Relaxed crystal structures

YHg3 (P63/mmc), relaxed in r2SCAN:
{"group": "P6_3/mmc", "cell": {"a": 6.61, "c": 4.941}, "sites": [["Y", "2c", "1/3", "2/3", 0.25], ["Hg", "6h", 0.8348, 0.6696, 0.25]]}

Mg3Hg (P63/mmc), relaxed in r2SCAN:
{"group": "P6_3/mmc", "cell": {"a": 6.235, "c": 4.909}, "sites": [["Hg", "2c", "1/3", "2/3", 0.25], ["Mg", "6h", 0.8304, 0.6608, 0.25]]}

Li3Ga (P63/mmc), relaxed in r2SCAN:
{"group": "P6_3/mmc", "cell": {"a": 5.712, "c": 4.66}, "sites": [["Ga", "2c", "1/3", "2/3", 0.25], ["Li", "6h", 0.8253, 0.6506, 0.25]]}

LiIn3 (P63/mmc), relaxed in PBE:
{"group": "P6_3/mmc", "cell": {"a": 6.519, "c": 5.259}, "sites": [["Li", "2c", "1/3", "2/3", 0.25], ["In", "6h", 0.8308, 0.6616, 0.25]]}

LiIn3 (P63/mmc), relaxed in r2SCAN:
{"group": "P6_3/mmc", "cell": {"a": 6.435, "c": 5.179}, "sites": [["Li", "2c", "1/3", "2/3", 0.25], ["In", "6h", 0.831, 0.662, 0.25]]}

LiGa3 (P63/mmc), relaxed in r2SCAN:
{"group": "P6_3/mmc", "cell": {"a": 5.632, "c": 4.744}, "sites": [["Li", "2c", "1/3", "2/3", 0.25], ["Ga", "6h", 0.8335, 0.667, 0.25]]}

CaZn3 (P63/mmc), relaxed in PBE:
{"group": "P6_3/mmc", "cell": {"a": 6.526, "c": 4.404}, "sites": [["Ca", "2c", "1/3", "2/3", 0.25], ["Zn", "6h", 0.8595, 0.719, 0.25]]}

Li3Hg (P63/mmc), relaxed in PBE:
{"group": "P6_3/mmc", "cell": {"a": 5.872, "c": 4.799}, "sites": [["Hg", "2c", "1/3", "2/3", 0.25], ["Li", "6h", 0.8289, 0.6578, 0.25]]}
